Relaxed structures: I4/mcm Zr2Si(101) on P63mc ZnO(10-10)

3 cells of Zr2Si(101) on 5 of ZnO(10-10), with [10-1] along [2-423]; the film is strained by +2.2% and −2.2% in the plane and −0.1% along its normal. The learned potential PET-MAD placed the film on the substrate, for up to three pairs of terminations. DFT then relaxed up to 6 Å on each side of the interface, with the rest of the substrate held and the rest of the film rigid, and the same atoms of each slab alone.

The strained slab of I4/mcm Zr2Si(101) alone (18 Si and 36 Zr atoms), relaxed in r2SCAN+rVV10:
54
Lattice="-6.4641 5.2019 0 -3.232 -10.4037 0 0 0 24" pbc="T T F"
Zr -4.096 -9.403 6.589
Zr -5.173 -4.201 6.588
Zr -6.251 1.001 6.588
Si -5.413 -6.977 6.833
Si -6.49 -1.775 6.833
Si -1.103 -1.775 6.833
Zr -8.109 -6.28 7.285
Zr -2.723 -6.28 7.285
Zr -3.8 -1.078 7.285
Zr -7.999 -3.574 8.492
Zr -2.612 -3.574 8.492
Zr -3.69 1.628 8.492
Si -4.206 -7.974 8.913
Si -5.283 -2.772 8.913
Si -6.36 2.43 8.913
Zr -5.509 -5.54 9.279
Zr -6.586 -0.338 9.279
Zr -1.199 -0.338 9.279
Zr -8.092 -6.248 10.575
Zr -2.705 -6.248 10.575
Zr -3.783 -1.046 10.575
Si -2.931 -9.018 10.965
Si -4.008 -3.816 10.965
Si -5.086 1.386 10.965
Zr -5.601 -8.259 11.348
Zr -6.678 -3.058 11.348
Zr -1.292 -3.058 11.348
Zr -5.456 -5.62 12.647
Zr -6.533 -0.418 12.647
Zr -1.146 -0.418 12.647
Si -8.133 -4.851 13.027
Si -2.746 -4.851 13.027
Si -3.823 0.351 13.027
Zr -2.964 -7.618 13.418
Zr -4.042 -2.416 13.418
Zr -5.119 2.785 13.418
Zr -5.561 -8.313 14.709
Zr -6.638 -3.111 14.709
Zr -1.252 -3.111 14.709
Si -6.872 -5.878 15.083
Si -7.949 -0.676 15.083
Si -2.562 -0.676 15.083
Zr -9.54 -5.086 15.503
Zr -4.153 -5.086 15.503
Zr -5.231 0.116 15.503
Zr -2.971 -7.585 16.697
Zr -4.048 -2.383 16.697
Zr -5.125 2.819 16.697
Si -5.676 -6.902 17.173
Si -6.754 -1.7 17.173
Si -1.367 -1.7 17.173
Zr -6.902 -4.452 17.4
Zr -1.516 -4.452 17.4
Zr -2.593 0.75 17.4
